Relaxed point defects in Ag2GeS3 (Cc)

Each is one defect in a periodic cell, named by the atoms that it adds and removes. Nearby atoms may have rearranged, and its site needn't be the most stable one. Unless it was free, the lattice is the bulk crystal's, which may come from another functional.

One S vacancy (Ag16Ge8S23, charge -2), relaxed in r2SCAN+rVV10:
47
Lattice="-3.4898 -6.2115 6.4114 3.4898 -6.2115 -6.4114 12.6561 0 0.006" pbc="T T T"
Ge 6.804 -6.655 -5.474
S 12.531 -5.375 -4.525
Ag 3.366 -7.88 -3.176
Ag 9.502 -7.831 -3.218
Ge 7.133 -5.435 -2.772
Ge 13.439 -5.278 -2.427
Ag 13.358 -9.134 -2.311
S 2.957 -5.413 -2.321
Ag 6.852 -9.213 -2.229
S 9.332 -5.44 -2.222
Ag 4.144 -3.009 -2.234
Ag 10.253 -2.981 -2.198
S 6.493 -3.501 -1.675
S 3.035 -9.776 -1.609
S 9.345 -9.627 -1.557
S 12.669 -3.409 -1.584
S 12.362 -7.013 -1.35
S 6.054 -7.033 -1.207
Ag 12.657 -10.863 -0.017
Ag 6.254 -10.99 0.11
Ag 9.441 -4.594 0.072
Ag 3.237 -4.465 0.059
Ag 4.083 -9.076 0.517
Ge 0.599 -7.144 0.727
Ge 6.966 -7.197 0.807
Ag 6.714 -3.195 0.836
Ge 10.02 -0.915 0.784
Ag 10.174 -9.44 0.893
S 2.767 -6.921 0.873
Ag 0.62 -3.302 0.909
S -0.461 -0.855 0.853
S 5.6 -0.855 0.871
S 9.135 -7.053 0.97
S -0.045 -9.069 1.591
S 9.184 -2.761 1.643
S 6.268 -9.101 1.703
S 2.875 -2.634 1.665
S -0.479 -5.416 1.766
S 5.859 -5.46 1.878
Ag 3.096 -7.891 3.149
Ag 9.765 -7.712 3.329
Ge 0.329 -5.467 3.917
Ge 6.662 -5.264 3.986
S 8.832 -5.34 4.042
S 2.506 -5.452 4.067
S -0.716 -7.226 4.768
S 5.663 -7.016 5.087

One S vacancy (Ag16Ge8S23, charge -1, atomic moments summing to 0.7 μB), loosely relaxed in r2SCAN+rVV10:
47
Lattice="-3.4898 -6.2115 6.4114 3.4898 -6.2115 -6.4114 12.6561 0 0.006" pbc="T T T"
Ge 7.066 -6.789 -5.417
S 12.529 -5.414 -4.525
Ag 9.583 -7.842 -3.261
Ag 3.314 -7.85 -3.157
Ge 7.033 -5.436 -2.768
S 9.238 -5.432 -2.351
Ge 13.42 -5.274 -2.421
Ag 13.292 -9.118 -2.314
S 2.936 -5.38 -2.32
Ag 6.989 -9.196 -2.238
Ag 10.202 -2.973 -2.202
Ag 4.027 -2.888 -2.236
S 6.365 -3.528 -1.737
S 2.982 -9.72 -1.571
S 9.428 -9.62 -1.574
S 12.627 -3.409 -1.578
S 6.023 -7.049 -1.259
S 12.342 -6.995 -1.327
Ag 12.656 -10.858 -0.014
Ag 9.408 -4.657 -0.002
Ag 3.217 -4.475 0.049
Ag 6.314 -10.978 0.104
Ag 4.054 -9.135 0.59
Ge 6.958 -7.191 0.78
Ge 0.583 -7.131 0.756
Ag 6.809 -3.284 0.791
S 5.791 -0.935 0.792
Ge 10.054 -0.926 0.768
Ag 10.152 -9.493 0.933
S 9.131 -7.08 0.895
S 2.75 -6.929 0.869
Ag 0.616 -3.298 0.935
S -0.425 -0.847 0.862
S -0.068 -9.057 1.614
S 9.252 -2.805 1.586
S 6.27 -9.09 1.686
S 2.9 -2.648 1.675
S -0.498 -5.423 1.845
S 5.855 -5.46 1.86
Ag 3.055 -7.828 3.195
Ag 9.606 -7.748 3.298
Ge 0.342 -5.378 3.986
S 8.865 -5.362 4.033
Ge 6.698 -5.279 3.965
S 2.519 -5.392 4.069
S -0.686 -7.078 5.017
S 5.663 -6.999 5.083

One Ag vacancy (Ag15Ge8S24, charge -1), relaxed in r2SCAN+rVV10:
47
Lattice="-3.4898 -6.2115 6.4114 3.4898 -6.2115 -6.4114 12.6561 0 0.006" pbc="T T T"
S 6.18 -5.439 -4.549
S 12.5 -5.417 -4.536
Ag 9.658 -7.817 -3.22
Ag 3.329 -7.696 -3.198
S 9.194 -5.363 -2.364
S 2.925 -5.301 -2.431
Ge 7.013 -5.267 -2.42
Ge 13.423 -5.299 -2.433
Ag 7.076 -9.171 -2.33
Ag 13.44 -9.143 -2.276
Ag 10.253 -2.932 -2.279
S 3.198 -9.569 -1.635
S 9.477 -9.621 -1.575
S 6.065 -3.486 -1.597
S 12.63 -3.426 -1.567
S 6.027 -7.049 -1.33
S 12.351 -7.016 -1.318
Ag 3.227 -4.618 -0.074
Ag 0.017 -10.78 0.022
Ag 6.329 -10.825 -0.021
Ag 9.527 -4.634 0.014
Ge 3.733 -0.924 0.708
Ge 0.559 -7.189 0.8
Ge 6.909 -7.154 0.768
Ag 6.938 -3.271 0.79
Ge 10.055 -0.918 0.758
S 5.912 -0.819 0.836
S 12.227 -0.848 0.783
Ag 3.72 -9.488 0.905
S 9.085 -7.066 0.857
S 2.736 -7.033 0.86
Ag 10.158 -9.484 0.953
Ag 0.604 -3.281 0.953
S 6.14 -9.03 1.626
S 3.012 -2.821 1.572
S 9.299 -2.801 1.623
S -0.134 -9.038 1.746
S -0.489 -5.42 1.861
S 5.866 -5.417 1.859
Ag 2.882 -7.889 3.233
Ag 9.4 -7.802 3.247
S 2.576 -5.395 4.023
Ge 0.394 -5.3 3.971
Ge 6.739 -5.287 3.962
S 8.913 -5.365 4.058
S -0.636 -7.005 5.046
S 5.668 -7.003 5.067

One interstitial S atom (Ag16Ge8S25, charge -2), loosely relaxed in r2SCAN+rVV10:
49
Lattice="-3.4898 -6.2115 6.4114 3.4898 -6.2115 -6.4114 12.6561 0 0.006" pbc="T T T"
S 12.438 -5.488 -4.542
S 6.154 -7.384 -3.46
Ag 3.483 -7.815 -3.347
Ag 9.612 -7.871 -3.12
Ge 6.965 -5.322 -2.828
S 2.859 -5.41 -2.679
Ge 13.371 -5.314 -2.465
S 9.142 -5.417 -2.411
Ag 3.931 -2.797 -2.387
Ag 13.43 -9.077 -2.335
Ag 10.253 -2.912 -2.122
S 6.32 -3.424 -1.781
S 3.151 -9.508 -1.655
S 12.645 -3.438 -1.597
S 9.249 -9.594 -1.402
S 12.296 -7 -1.336
S 5.953 -6.732 -0.769
Ag 4.184 -4.998 -0.526
Ag 9.295 -4.598 -0.092
Ag 6.238 -10.908 0.228
Ag 0.642 -11.119 0.52
Ag 4.137 -8.847 0.745
S 12.166 -1.049 0.697
Ge 0.497 -7.129 0.783
S 2.643 -6.81 0.843
S 3.125 -3.298 0.826
Ag 6.694 -3.345 0.809
Ge 3.571 -1.032 0.838
Ge 9.994 -1.015 0.814
Ag 0.656 -3.428 0.911
S 5.787 -0.956 0.887
Ag 9.944 -9.425 1.085
Ge 7.045 -7.048 1.085
S 9.213 -6.881 1.107
S 3.073 -11.043 1.332
S -0.284 -9.013 1.583
S 9.154 -2.871 1.634
S 6.43 -9.03 1.807
S -0.54 -5.402 1.902
S 5.946 -5.382 2.204
Ag 2.992 -7.723 3.156
Ag 3.742 -3.45 3.353
Ag 9.584 -7.591 3.489
Ge 0.336 -5.244 4.006
S 2.497 -5.438 4.246
Ge 6.774 -5.187 4.282
S 8.926 -5.212 4.474
S -0.721 -6.986 5.029
S 5.633 -6.984 5.155

One interstitial S atom (Ag16Ge8S25, charge -1, atomic moments summing to 0.8 μB), loosely relaxed in r2SCAN+rVV10:
49
Lattice="-3.4898 -6.2115 6.4114 3.4898 -6.2115 -6.4114 12.6561 0 0.006" pbc="T T T"
S 12.466 -5.475 -4.549
S 6.179 -7.386 -3.511
Ag 3.517 -7.831 -3.359
Ag 9.595 -7.867 -3.108
Ge 6.967 -5.324 -2.771
S 2.889 -5.42 -2.623
Ge 13.393 -5.312 -2.473
S 9.146 -5.407 -2.407
Ag 3.876 -2.828 -2.37
Ag 13.44 -9.076 -2.302
Ag 10.244 -2.914 -2.152
S 3.174 -9.525 -1.661
S 6.276 -3.446 -1.714
S 12.645 -3.421 -1.645
S 9.186 -9.596 -1.404
S 12.314 -6.986 -1.333
S 5.925 -6.756 -0.794
Ag 4.225 -4.967 -0.418
Ag 9.343 -4.59 -0.09
Ag 6.303 -10.919 0.214
Ag 0.593 -11.12 0.543
Ag 4.121 -8.904 0.685
S 12.186 -1.034 0.703
Ge 0.516 -7.122 0.777
Ag 0.58 -3.432 0.84
S 3.064 -3.295 0.839
Ge 3.588 -1 0.805
Ge 10.007 -1.007 0.811
S 2.669 -6.829 0.864
Ag 6.777 -3.309 0.86
S 5.793 -0.953 0.884
Ag 9.954 -9.399 1.069
Ge 7.03 -7.039 1.076
S 9.193 -6.873 1.085
S 3.019 -11.028 1.39
S -0.281 -8.996 1.585
S 9.213 -2.877 1.647
S 6.392 -9.023 1.783
S -0.534 -5.407 1.902
S 5.937 -5.363 2.191
Ag 2.973 -7.803 3.153
Ag 3.705 -3.46 3.298
Ag 9.561 -7.548 3.471
Ge 0.372 -5.259 3.99
S 2.537 -5.475 4.233
Ge 6.746 -5.182 4.286
S 8.898 -5.189 4.487
S -0.721 -6.976 5.03
S 5.633 -6.994 5.155

One interstitial S atom (Ag16Ge8S25, charge -3, atomic moments summing to 0.7 μB), loosely relaxed in r2SCAN+rVV10:
49
Lattice="-3.4898 -6.2115 6.4114 3.4898 -6.2115 -6.4114 12.6561 0 0.006" pbc="T T T"
S 12.475 -5.487 -4.509
S 6.115 -7.171 -3.433
Ag 3.462 -7.808 -3.337
Ag 9.574 -7.927 -3.143
Ge 7.091 -5.147 -3.114
Ag 7.096 -9.542 -2.935
S 2.868 -5.405 -2.574
S 9.159 -5.459 -2.401
Ge 13.375 -5.287 -2.429
Ag 3.975 -2.89 -2.412
Ag 13.305 -9.082 -2.286
Ag 10.225 -2.841 -2.019
S 3.035 -9.568 -1.756
S 6.36 -3.485 -1.787
S 12.646 -3.419 -1.565
S 9.155 -9.558 -1.368
S 12.248 -6.987 -1.37
S 5.906 -7.011 -0.636
Ag 4.391 -5.065 -0.457
Ag 9.242 -4.606 -0.11
Ag 6.047 -10.949 0.247
Ag 0.804 -11.084 0.507
Ag 4.281 -8.641 0.514
S 12.214 -0.975 0.711
Ge 0.427 -7.113 0.755
Ge 3.592 -1.15 0.786
S 2.558 -6.772 0.865
S 3.207 -3.412 0.926
Ag 6.696 -3.447 0.897
Ag 0.757 -3.333 0.91
S 5.882 -1.044 0.887
Ge 10.037 -1.002 0.858
Ag 9.892 -9.395 1.102
S 3.244 -10.782 1.189
Ge 7.053 -7.178 1.189
S 9.197 -6.819 1.159
S -0.319 -9.024 1.533
S 9.236 -2.896 1.622
S -0.577 -5.317 1.749
S 6.696 -9.209 1.921
S 5.916 -5.481 2.259
Ag 2.961 -7.75 3.125
Ag 9.668 -7.552 3.504
Ge 0.238 -5.296 3.88
S 2.397 -5.422 4.238
Ge 6.684 -5.162 4.339
S 8.829 -5.186 4.507
S -0.796 -7.051 4.785
S 5.591 -6.967 5.237

One interstitial Ag atom (Ag17Ge8S24, charge +1), relaxed in r2SCAN+rVV10:
49
Lattice="-3.4898 -6.2115 6.4114 3.4898 -6.2115 -6.4114 12.6561 0 0.006" pbc="T T T"
S 9.356 -7.054 -5.495
S 12.441 -5.469 -4.561
S 6.119 -5.469 -4.514
Ag 3.344 -7.762 -3.205
Ag 9.662 -7.813 -3.138
S 2.844 -5.349 -2.458
Ge 13.319 -5.29 -2.46
S 9.202 -5.365 -2.381
Ge 7.03 -5.325 -2.421
Ag 3.9 -2.84 -2.381
Ag 13.409 -9.103 -2.253
Ag 7.072 -9.257 -2.194
Ag 10.224 -2.931 -2.227
S 3.171 -9.605 -1.618
S 9.501 -9.638 -1.557
S 6.229 -3.452 -1.569
S 12.606 -3.397 -1.597
S 5.998 -7.061 -1.325
S 12.267 -7 -1.346
Ag 2.987 -4.409 -0.218
Ag 0.097 -10.829 0.019
Ag 9.51 -4.67 0.004
Ag 6.533 -10.846 0.266
S 2.71 -7.154 0.677
Ge 6.952 -7.18 0.738
Ge 0.518 -7.14 0.732
Ge 10.083 -0.935 0.748
Ag 3.804 -9.707 0.813
S 9.119 -7.106 0.805
Ag 7.086 -3.078 0.809
Ge 3.7 -0.953 0.794
S -0.406 -0.807 0.815
Ag 0.47 -3.258 0.909
Ag 10.054 -9.572 0.957
S -0.225 -9.016 1.597
S 9.428 -2.841 1.623
S 6.049 -8.93 1.713
S 2.889 -2.825 1.652
S 6.175 -5.292 1.832
S -0.458 -5.429 1.886
Ag 3.793 -5.452 2.229
Ag 3.007 -8.079 3.018
Ag 9.363 -7.798 3.199
Ge 0.368 -5.319 4.003
Ge 6.855 -5.281 4.026
S 9.017 -5.373 4.064
S 2.532 -5.528 4.332
S -0.696 -7.015 5.113
S 5.698 -6.975 5.064

One interstitial Ge atom (Ag16Ge9S24, charge +4), relaxed in r2SCAN+rVV10:
49
Lattice="-3.4898 -6.2115 6.4114 3.4898 -6.2115 -6.4114 12.6561 0 0.006" pbc="T T T"
S 3.258 -6.883 -5.604
S 6.218 -5.442 -4.492
S 12.621 -5.361 -4.477
Ag 9.785 -7.748 -3.292
Ag 3.6 -7.741 -3.131
Ge 7.11 -5.387 -2.389
Ag 13.508 -8.939 -2.322
S 2.967 -5.408 -2.325
S 9.299 -5.432 -2.28
Ge 13.459 -5.353 -2.348
Ag 4.055 -3.053 -2.286
Ag 9.054 -2.837 -2.302
Ag 7.165 -9.296 -2.248
S 9.601 -9.489 -1.626
S 3.158 -9.585 -1.523
S 6.417 -3.463 -1.517
S 12.4 -3.581 -1.37
S 6.062 -7.109 -1.338
S 12.353 -6.994 -1.257
Ag 0.157 -10.531 -0.024
Ag 9.687 -4.677 0.042
Ag 6.346 -10.899 0.075
Ag 3.343 -4.703 0.075
Ag 10.103 -9.444 0.82
Ge 0.613 -7.135 0.841
Ge 6.883 -7.116 0.768
S 5.919 -0.909 0.765
Ge 10.13 -0.835 0.782
S 2.79 -7.084 0.873
Ge 3.759 -0.99 0.915
Ag 3.79 -9.52 0.982
Ag 7.118 -3.275 0.978
S 9.057 -7.043 1.087
Ag 0.673 -3.341 1.053
S 9.525 -2.771 1.611
S 6.26 -9.056 1.652
S -0.235 -8.957 1.738
S 3.013 -2.897 1.694
S -0.506 -5.405 1.885
S 5.888 -5.367 1.87
Ag 8.542 -8.473 3.023
Ag 3.013 -7.859 3.23
Ge 0.415 -5.182 3.924
Ge 6.782 -5.178 3.947
S 2.551 -5.448 4.115
S 9.061 -5.194 4.068
Ge 9.663 -7.285 5.005
S -0.609 -7.106 5.101
S 5.751 -6.823 5.139

One interstitial Ge atom (Ag16Ge9S24, charge +2), loosely relaxed in r2SCAN+rVV10:
49
Lattice="-3.4898 -6.2115 6.4114 3.4898 -6.2115 -6.4114 12.6561 0 0.006" pbc="T T T"
S 9.353 -6.767 -5.425
S 12.54 -5.523 -4.551
S 6.052 -5.413 -4.532
Ag 3.438 -7.856 -3.203
Ge 13.415 -5.332 -2.48
S 2.921 -5.439 -2.402
S 9.152 -5.378 -2.429
Ge 6.965 -5.303 -2.436
Ag 13.413 -9.184 -2.259
Ag 6.915 -9.022 -2.326
Ag 10.383 -3.066 -2.339
Ag 3.623 -2.92 -2.299
Ag 9.75 -7.695 -1.818
S 6.06 -3.433 -1.684
S 3.126 -9.632 -1.587
S 12.739 -3.429 -1.608
S 12.342 -7.045 -1.357
S 9.126 -9.995 -1.32
S 5.901 -6.972 -1.29
Ag 6.326 -10.751 -0.155
Ag 0.046 -10.889 -0.03
Ag 3.139 -4.69 -0.01
Ag 9.454 -4.633 -0.032
Ag 7.405 -2.539 0.096
Ge 3.696 -0.743 0.682
Ge 0.534 -7.165 0.757
Ge 6.832 -7.192 0.795
S 2.705 -7.081 0.774
S 9.014 -7.054 0.817
Ge 10.208 -1.004 0.832
Ag 3.721 -9.508 0.929
Ag 0.572 -3.349 0.913
S -0.28 -0.903 0.851
Ag 10.127 -9.543 1.028
S 3.264 -2.788 1.526
S -0.169 -9.073 1.587
S 6.131 -9.111 1.615
S 9.333 -2.862 1.652
S -0.551 -5.446 1.828
S 5.709 -5.584 1.976
Ge 5.73 -2.779 2.121
Ag 2.899 -7.817 3.155
Ag 9.376 -7.784 3.209
S 2.545 -5.377 3.94
Ge 0.371 -5.274 3.9
Ge 6.669 -5.448 4.031
S 8.833 -5.393 4.027
S -0.706 -6.959 5.042
S 5.812 -7.24 5.144

One interstitial Ge atom (Ag16Ge9S24, charge +3, atomic moments summing to 0.8 μB), loosely relaxed in r2SCAN+rVV10:
49
Lattice="-3.4898 -6.2115 6.4114 3.4898 -6.2115 -6.4114 12.6561 0 0.006" pbc="T T T"
S 3.228 -6.854 -5.569
S 6.209 -5.441 -4.491
S 12.579 -5.394 -4.462
Ag 9.785 -7.761 -3.27
Ag 3.613 -7.726 -3.159
Ge 7.083 -5.375 -2.385
Ag 13.636 -8.991 -2.337
S 2.886 -5.386 -2.309
S 9.262 -5.438 -2.293
Ge 13.371 -5.416 -2.31
Ag 9.052 -2.82 -2.334
Ag 7.134 -9.195 -2.25
Ag 4.03 -3.046 -2.223
S 3.271 -9.581 -1.557
S 9.553 -9.485 -1.593
S 6.408 -3.448 -1.51
S 12.211 -3.747 -1.359
S 6.015 -7.063 -1.307
S 12.354 -7.146 -1.259
Ag 6.385 -10.893 0.038
Ag 0.131 -10.51 -0.012
Ag 9.741 -4.676 0.012
Ag 3.295 -4.714 0.091
Ge 0.6 -7.16 0.847
Ge 6.885 -7.094 0.789
S 5.971 -0.882 0.793
Ge 10.139 -0.84 0.801
Ag 10.099 -9.46 0.851
S 2.777 -7.116 0.866
Ag 0.709 -3.28 0.879
Ge 3.805 -0.95 0.879
Ag 3.769 -9.539 0.973
Ag 7.141 -3.287 0.986
S 9.051 -7.041 1.126
S 6.218 -9.046 1.617
S 9.541 -2.788 1.606
S 3.025 -2.848 1.66
S -0.248 -8.96 1.786
S -0.438 -5.379 1.876
S 5.882 -5.354 1.896
Ag 8.489 -8.56 3.03
Ag 3.02 -7.846 3.244
Ge 0.516 -5.197 3.911
Ge 6.779 -5.161 3.978
S 2.665 -5.409 4.055
S 9.028 -5.154 4.077
Ge 9.667 -7.303 4.974
S -0.495 -7.019 5.101
S 5.752 -6.824 5.156

One interstitial Ge atom (Ag16Ge9S24, charge +1, atomic moments summing to 0.6 μB), loosely relaxed in r2SCAN+rVV10:
49
Lattice="-3.4898 -6.2115 6.4114 3.4898 -6.2115 -6.4114 12.6561 0 0.006" pbc="T T T"
S 9.24 -6.729 -5.806
S 12.48 -5.612 -4.528
S 5.981 -5.358 -4.504
Ag 3.407 -7.824 -3.261
S 9.158 -5.361 -2.5
Ge 13.395 -5.396 -2.477
Ag 6.829 -8.912 -2.422
S 2.909 -5.43 -2.437
Ge 6.966 -5.253 -2.427
Ag 10.362 -3.029 -2.349
Ag 13.386 -9.204 -2.22
Ag 3.76 -2.91 -2.195
Ag 9.577 -7.708 -1.802
S 3.138 -9.587 -1.606
S 12.702 -3.489 -1.614
S 6.222 -3.354 -1.591
S 12.306 -7.091 -1.329
S 9.064 -10.076 -1.199
S 5.895 -6.903 -1.249
Ag 6.533 -10.654 -0.218
Ag 9.829 -4.775 -0.097
Ag 12.605 -10.865 0.001
Ag 3.178 -4.715 -0.024
Ag 7.41 -3.357 0.547
Ge 3.582 -0.669 0.61
Ge 0.548 -7.192 0.765
Ge 6.823 -7.155 0.844
S 2.716 -7.087 0.789
S 9.022 -7.092 0.845
Ge 10.144 -1.062 0.778
S -0.331 -0.891 0.767
Ag 3.728 -9.523 0.93
Ag 0.669 -3.302 0.911
Ag 10.133 -9.568 1.086
S 3.222 -2.728 1.437
S 6.124 -9.093 1.604
S 9.568 -2.996 1.646
S -0.155 -9.07 1.668
S -0.51 -5.423 1.765
S 5.718 -5.545 1.985
Ge 5.726 -2.321 2.148
Ag 3.063 -7.738 3.212
Ag 9.366 -7.778 3.269
S 2.531 -5.279 3.85
Ge 0.359 -5.233 3.868
S 8.761 -5.38 4.036
Ge 6.588 -5.469 4.082
S -0.797 -6.916 4.945
S 5.683 -7.284 5.13

S in place of one Ag atom (Ag15Ge8S25, charge +1), loosely relaxed in r2SCAN+rVV10:
48
Lattice="-3.4898 -6.2115 6.4114 3.4898 -6.2115 -6.4114 12.6561 0 0.006" pbc="T T T"
S 9.395 -6.997 -5.593
S 6.14 -5.41 -4.512
S 12.455 -5.378 -4.521
Ag 9.649 -7.775 -3.215
Ag 3.593 -7.692 -3.093
S 2.918 -5.332 -2.511
S 9.241 -5.366 -2.383
Ge 7.068 -5.253 -2.44
Ge 13.401 -5.317 -2.417
Ag 7.062 -9.092 -2.28
Ag 13.484 -9.065 -2.308
Ag 10.306 -2.938 -2.289
Ag 3.97 -2.832 -2.32
S 3.133 -9.58 -1.586
S 9.489 -9.586 -1.574
S 6.329 -3.359 -1.594
S 12.679 -3.418 -1.552
S 6.023 -6.962 -1.297
S 12.334 -7.004 -1.316
S 12.456 -11.534 -0.119
Ag 3.283 -4.602 -0.1
Ag 6.288 -10.776 -0.009
Ag 9.486 -4.623 -0.026
S 12.096 -0.976 0.724
Ag 10.233 -9.572 0.848
Ge 0.578 -7.094 0.797
Ge 6.911 -7.14 0.8
S 2.756 -6.972 0.803
Ge 3.73 -0.87 0.755
Ge 9.835 -0.943 0.818
Ag 3.686 -9.46 0.933
S 9.082 -7.002 0.906
Ag 6.848 -3.24 0.904
Ag 0.728 -3.353 0.959
S 6.111 -9 1.65
S -0.148 -8.95 1.642
S 3.046 -2.796 1.589
S 9.273 -2.875 1.669
S 5.844 -5.39 1.877
S -0.496 -5.338 1.856
Ag 9.473 -7.973 3.109
Ag 3.04 -7.731 3.191
S 2.576 -5.314 4.028
Ge 6.609 -5.288 3.983
Ge 0.4 -5.244 3.96
S 8.872 -5.522 4.248
S -0.641 -6.964 5.065
S 5.624 -7.032 5.079

Ag in place of one S atom (Ag17Ge8S23, charge +1), loosely relaxed in r2SCAN+rVV10:
48
Lattice="-3.4898 -6.2115 6.4114 3.4898 -6.2115 -6.4114 12.6561 0 0.006" pbc="T T T"
S 6.108 -5.414 -4.537
S 12.505 -5.445 -4.49
Ag 3.277 -7.909 -3.26
Ag 9.646 -7.85 -3.19
Ge 7.035 -5.209 -2.457
Ag 4.056 -2.802 -2.471
S 9.197 -5.411 -2.365
Ge 13.34 -5.335 -2.371
Ag 13.257 -9.133 -2.29
Ag 10.217 -2.962 -2.257
Ag 7.066 -9.135 -2.231
S 2.912 -5.417 -2.235
S 6.404 -3.227 -1.749
S 3.061 -9.663 -1.589
S 12.629 -3.403 -1.594
S 9.45 -9.628 -1.533
S 5.955 -6.952 -1.287
S 12.384 -7.013 -1.207
Ag 3.328 -7.025 -0.15
Ag 3.155 -4.214 -0.158
Ag 0.013 -10.884 -0.021
Ag 6.467 -10.896 0.025
Ag 9.454 -4.653 0.006
Ag 3.815 -9.641 0.829
Ge 0.904 -7.2 0.837
Ge 6.874 -7.132 0.807
S 9.038 -7.087 0.813
Ag 6.83 -3.315 0.825
Ge 10.015 -0.964 0.777
Ge 3.704 -0.905 0.789
Ag 0.502 -3.343 0.894
S -0.463 -0.858 0.854
S 5.879 -0.844 0.862
Ag 10.085 -9.522 0.983
S -0.153 -9.043 1.562
S 6.072 -9.026 1.636
S 9.237 -2.845 1.617
S 2.906 -2.757 1.699
S -0.395 -5.518 1.872
S 5.78 -5.426 1.885
Ag 2.987 -7.622 2.719
Ag 9.304 -7.809 3.194
S 2.589 -5.418 3.996
S 8.862 -5.399 4.022
Ge 0.41 -5.329 3.96
Ge 6.689 -5.3 4.001
S -0.657 -7.02 5.094
S 5.642 -7.025 5.09

Ag in place of one S atom (Ag17Ge8S23, charge -1), loosely relaxed in r2SCAN+rVV10:
48
Lattice="-3.4898 -6.2115 6.4114 3.4898 -6.2115 -6.4114 12.6561 0 0.006" pbc="T T T"
Ge 6.738 -6.862 -5.693
S 8.994 -6.97 -5.496
Ag 5.593 -4.808 -4.682
S 12.55 -5.399 -4.53
Ag 3.437 -7.946 -3.233
Ag 9.387 -7.695 -3.121
Ge 7.047 -5.13 -2.572
Ge 13.469 -5.326 -2.442
Ag 6.896 -9.155 -2.255
Ag 13.43 -9.173 -2.315
S 2.989 -5.493 -2.308
S 9.264 -5.312 -2.239
Ag 4.128 -3.1 -2.226
Ag 10.316 -2.928 -2.227
S 3.1 -9.789 -1.612
S 9.401 -9.619 -1.59
S 12.725 -3.44 -1.606
S 6.457 -3.298 -1.379
S 12.402 -7.059 -1.333
S 6.079 -6.957 -1.261
Ag 12.633 -10.945 -0.108
Ag 6.277 -10.958 0.057
Ag 3.257 -4.558 0.068
Ag 9.505 -4.582 0.085
Ag 4.084 -9.156 0.592
Ge 0.673 -7.216 0.727
Ge 7.005 -7.17 0.755
Ge 10.024 -0.938 0.774
S 12.199 -0.916 0.832
Ag 10.199 -9.487 0.872
S 9.188 -7.065 0.871
S 2.832 -6.987 0.921
Ag 0.56 -3.439 0.882
Ag 6.762 -3.065 1.108
S 0.045 -9.189 1.575
S 2.816 -2.712 1.619
S 6.34 -9.084 1.65
S 9.223 -2.78 1.672
S -0.462 -5.552 1.799
S 5.875 -5.462 1.85
Ag 3.105 -7.891 3.226
Ag 9.577 -7.787 3.24
Ge 0.4 -5.474 3.921
S 2.574 -5.417 4.036
S 8.851 -5.382 3.959
Ge 6.677 -5.278 3.953
S -0.673 -7.253 4.765
S 5.673 -7.016 5.076

Ag in place of one S atom (Ag17Ge8S23, charge -3), relaxed in r2SCAN+rVV10:
48
Lattice="-3.4898 -6.2115 6.4114 3.4898 -6.2115 -6.4114 12.6561 0 0.006" pbc="T T T"
S 2.993 -7.17 -5.407
S 9.31 -6.979 -5.34
S 5.997 -5.496 -4.835
S 12.516 -5.416 -4.524
Ag 3.588 -7.765 -2.993
Ag 9.2 -7.311 -2.587
Ag 7.448 -9.609 -2.453
S 2.939 -5.297 -2.485
Ge 13.422 -5.239 -2.435
S 8.673 -4.898 -2.367
Ag 4.51 -2.967 -2.42
Ge 6.333 -4.867 -2.164
Ag 10.336 -2.949 -2.196
Ag 13.511 -9.282 -2.1
S 9.818 -9.702 -1.788
S 6.115 -7.655 -1.692
S 12.728 -3.317 -1.631
S 3.243 -9.741 -1.53
S 12.352 -6.986 -1.372
Ag 6.736 -2.319 -0.83
Ag 3.471 -4.723 -0.121
Ag 9.078 -4.447 0.014
Ag 6.435 -10.772 0.112
Ag 0.361 -11.007 0.167
Ge 6.819 -7.155 0.323
S 6.023 -5.009 0.455
S 9.032 -7.05 0.629
Ge 0.584 -7.157 0.716
S 2.75 -7.118 0.656
Ge 3.635 -0.944 0.701
Ag 10.046 -9.509 0.781
Ag 0.594 -3.284 0.928
Ge 9.997 -1.053 0.887
Ag 3.907 -9.718 1.04
S 3.008 -2.907 1.491
S -0.223 -9.005 1.594
S 6.159 -8.804 1.68
S -0.419 -5.42 1.839
S 9.316 -2.901 1.88
Ag 6.759 -3.038 1.995
Ag 3.191 -7.877 3
Ag 9.342 -7.769 3.014
Ge 6.867 -5.566 3.624
Ge 0.459 -5.385 3.955
S 2.635 -5.526 4.117
S 9.049 -5.539 4.244
S -0.487 -7.226 4.895
S 5.642 -7.121 5.277

Ag in place of one S atom (Ag17Ge8S23, charge -2, atomic moments summing to 0.7 μB), relaxed in r2SCAN+rVV10:
48
Lattice="-3.4898 -6.2115 6.4114 3.4898 -6.2115 -6.4114 12.6561 0 0.006" pbc="T T T"
S 9.313 -6.986 -5.335
S 6.013 -5.483 -4.778
S 12.498 -5.417 -4.534
Ag 3.547 -7.78 -3.016
Ag 9.291 -7.331 -2.571
S 2.913 -5.314 -2.473
Ag 7.365 -9.501 -2.446
Ge 13.394 -5.24 -2.446
S 8.703 -4.931 -2.356
Ag 4.53 -3.071 -2.407
Ge 6.42 -4.9 -2.153
Ag 10.306 -2.914 -2.213
Ag 13.537 -9.309 -2.104
S 9.746 -9.716 -1.771
S 6.087 -7.447 -1.732
S 3.287 -9.763 -1.56
S 12.691 -3.327 -1.637
S 12.353 -7.007 -1.385
Ag 6.783 -2.281 -0.816
Ag 3.445 -4.743 -0.112
Ag 9.142 -4.474 0.035
Ag 6.429 -10.775 0.103
Ag 0.34 -11.007 0.191
Ge 6.808 -7.118 0.358
S 6 -4.993 0.461
S 2.742 -7.153 0.635
S 9.013 -7.055 0.637
Ge 0.571 -7.181 0.705
Ge 3.638 -0.95 0.726
Ag 10.06 -9.515 0.785
Ag 0.581 -3.289 0.913
Ge 9.996 -1.048 0.89
Ag 3.851 -9.691 0.974
S -0.496 -0.96 0.991
S 2.994 -2.911 1.492
S -0.225 -9.013 1.624
S 6.1 -8.796 1.642
S -0.396 -5.438 1.835
S 9.321 -2.902 1.878
Ag 6.781 -3.05 1.994
Ag 3.192 -7.837 2.989
Ag 9.344 -7.763 3.027
Ge 6.864 -5.554 3.626
Ge 0.497 -5.411 3.935
S 2.685 -5.528 4.114
S 9.036 -5.532 4.264
S -0.411 -7.261 4.903
S 5.626 -7.12 5.277
